Relaxed structures: P63/mmc MoSe2(0001) on P-3m1 CaI2(0001)

7 cells of MoSe2(0001) on 4 of CaI2(0001), with [1-540] along [11-20]; the film is strained by +2.1% and +2.1% in the plane and −0.8% along its normal. The learned potential PET-MAD placed the film on the substrate, for up to three pairs of terminations. DFT then relaxed up to 6 Å on each side of the interface, with the rest of the substrate held and the rest of the film rigid, and the same atoms of each slab alone.

The interface (12 Ca, 24 I, 28 Mo and 56 Se atoms), relaxed in r2SCAN+rVV10:
120
Lattice="8.9453 0 0 -4.4726 7.7468 0 0 0 57.6" pbc="T T F"
I 2.234 1.289 6.829
I 6.707 1.289 6.829
I -0.002 5.162 6.829
I 4.471 5.162 6.829
Ca 2.233 3.868 8.595
Ca 6.705 3.868 8.595
Ca -0.004 7.742 8.595
Ca 4.469 7.742 8.595
I -0.001 2.583 10.372
I 4.472 2.583 10.372
I -2.237 6.456 10.372
I 2.236 6.456 10.372
I 2.236 1.291 13.837
I 6.709 1.291 13.837
I 0 5.165 13.837
I 4.473 5.165 13.837
Ca 0 0 15.616
Ca 4.473 0 15.616
Ca -2.236 3.873 15.616
Ca 2.236 3.873 15.616
I 0 2.582 17.395
I 4.473 2.582 17.395
I -2.236 6.456 17.395
I 2.236 6.456 17.395
I 2.23 1.286 20.814
I 6.713 1.277 20.814
I 0.002 5.157 20.805
I 4.479 5.163 20.813
Ca 2.245 3.875 22.577
Ca 6.714 3.857 22.576
Ca -0.008 7.742 22.575
Ca 4.474 7.739 22.595
I 0.02 2.591 24.346
I -2.23 6.425 24.345
I 2.215 6.459 24.346
I 4.474 2.575 24.358
Se 5.101 0.699 27.992
Se -0.658 1.801 28.009
Se 2.538 2.916 27.993
Se 5.74 4.027 27.993
Se -0.013 5.13 27.99
Se 3.191 6.235 28.009
Se -2.573 7.352 28.01
Mo 7.012 0.331 29.637
Mo 1.262 1.444 29.637
Mo 4.458 2.548 29.622
Mo -1.293 3.655 29.628
Mo 1.903 4.76 29.628
Mo 5.101 5.868 29.637
Mo -0.653 6.975 29.628
Se 5.094 0.704 31.262
Se -0.656 1.812 31.268
Se 2.546 2.919 31.262
Se 5.738 4.018 31.262
Se -0.013 5.129 31.26
Se 3.181 6.232 31.269
Se -2.566 7.345 31.268
Se 7.017 0.337 34.479
Se 1.266 1.444 34.479
Se 4.461 2.551 34.479
Se -1.29 3.657 34.479
Se 1.905 4.764 34.479
Se 5.1 5.871 34.479
Se -0.651 6.977 34.479
Mo 5.099 0.706 36.116
Mo -0.651 1.813 36.116
Mo 2.544 2.92 36.116
Mo 5.739 4.026 36.116
Mo -0.012 5.133 36.116
Mo 3.183 6.24 36.116
Mo -2.568 7.346 36.116
Se 7.017 0.337 37.754
Se 1.266 1.444 37.754
Se 4.461 2.551 37.754
Se -1.29 3.657 37.754
Se 1.905 4.764 37.754
Se 5.1 5.871 37.754
Se -0.651 6.977 37.754
Se 5.112 0.708 40.986
Se -0.639 1.815 40.986
Se 2.556 2.922 40.986
Se 5.751 4.028 40.986
Se 0 5.135 40.986
Se 3.195 6.242 40.986
Se -2.556 7.348 40.986
Mo 7.029 0.339 42.623
Mo 1.279 1.446 42.623
Mo 4.473 2.553 42.623
Mo -1.277 3.659 42.623
Mo 1.918 4.766 42.623
Mo 5.112 5.873 42.623
Mo -0.638 6.979 42.623
Se 5.112 0.707 44.261
Se -0.638 1.814 44.261
Se 2.557 2.92 44.261
Se 5.751 4.027 44.261
Se 0.001 5.134 44.261
Se 3.195 6.24 44.261
Se -2.555 7.347 44.261
Se 7.029 0.338 47.509
Se 1.279 1.444 47.509
Se 4.474 2.551 47.509
Se -1.277 3.658 47.509
Se 1.918 4.764 47.509
Se 5.112 5.871 47.509
Se -0.638 6.978 47.509
Mo 5.113 0.708 49.136
Mo -0.637 1.815 49.136
Mo 2.557 2.921 49.136
Mo 5.752 4.028 49.136
Mo 0.002 5.135 49.136
Mo 3.196 6.241 49.136
Mo -2.554 7.348 49.136
Se 7.032 0.339 50.768
Se 1.281 1.446 50.768
Se 4.476 2.553 50.768
Se -1.275 3.659 50.768
Se 1.92 4.766 50.768
Se 5.115 5.873 50.768
Se -0.636 6.979 50.768

The strained slab of P63/mmc MoSe2(0001) alone (28 Mo and 56 Se atoms), relaxed in r2SCAN+rVV10:
84
Lattice="8.9453 0 0 -4.4726 7.7468 0 0 0 35.84" pbc="T T F"
Se 5.098 0.7 6.53
Se -0.652 1.807 6.53
Se 2.543 2.914 6.53
Se 5.738 4.021 6.53
Se -0.013 5.127 6.53
Se 3.182 6.234 6.53
Se -2.569 7.34 6.53
Mo 7.015 0.332 8.162
Mo 1.264 1.438 8.162
Mo 4.459 2.545 8.162
Mo -1.292 3.652 8.162
Mo 1.903 4.758 8.162
Mo 5.098 5.865 8.162
Mo -0.653 6.972 8.162
Se 5.099 0.7 9.796
Se -0.652 1.807 9.796
Se 2.543 2.914 9.796
Se 5.738 4.02 9.795
Se -0.013 5.127 9.796
Se 3.182 6.234 9.795
Se -2.569 7.34 9.796
Se 7.02 0.324 13.028
Se 1.269 1.431 13.028
Se 4.464 2.537 13.028
Se -1.286 3.644 13.028
Se 1.908 4.751 13.028
Se 5.103 5.857 13.028
Se -0.648 6.964 13.028
Mo 5.102 0.693 14.666
Mo -0.648 1.8 14.666
Mo 2.547 2.906 14.666
Mo 5.742 4.013 14.666
Mo -0.009 5.12 14.666
Mo 3.186 6.226 14.666
Mo -2.565 7.333 14.666
Se 7.02 0.324 16.303
Se 1.269 1.431 16.303
Se 4.464 2.537 16.303
Se -1.287 3.644 16.303
Se 1.908 4.751 16.303
Se 5.103 5.857 16.303
Se -0.648 6.964 16.303
Se 5.115 0.695 19.536
Se -0.636 1.802 19.536
Se 2.559 2.908 19.536
Se 5.754 4.015 19.536
Se 0.003 5.122 19.536
Se 3.198 6.228 19.536
Se -2.553 7.335 19.536
Mo 7.032 0.326 21.173
Mo 1.282 1.433 21.173
Mo 4.476 2.539 21.173
Mo -1.274 3.646 21.173
Mo 1.921 4.753 21.173
Mo 5.115 5.859 21.173
Mo -0.635 6.966 21.173
Se 5.115 0.694 22.811
Se -0.635 1.8 22.811
Se 2.56 2.907 22.811
Se 5.754 4.014 22.811
Se 0.004 5.12 22.811
Se 3.199 6.227 22.811
Se -2.552 7.334 22.811
Se 7.032 0.324 26.059
Se 1.282 1.431 26.059
Se 4.477 2.538 26.059
Se -1.274 3.644 26.059
Se 1.921 4.751 26.059
Se 5.115 5.858 26.059
Se -0.635 6.965 26.059
Mo 5.116 0.695 27.685
Mo -0.634 1.801 27.685
Mo 2.56 2.908 27.685
Mo 5.755 4.015 27.685
Mo 0.004 5.121 27.685
Mo 3.199 6.228 27.685
Mo -2.551 7.335 27.685
Se 7.035 0.326 29.317
Se 1.284 1.433 29.317
Se 4.479 2.539 29.317
Se -1.272 3.646 29.317
Se 1.923 4.753 29.317
Se 5.118 5.859 29.317
Se -0.633 6.966 29.317
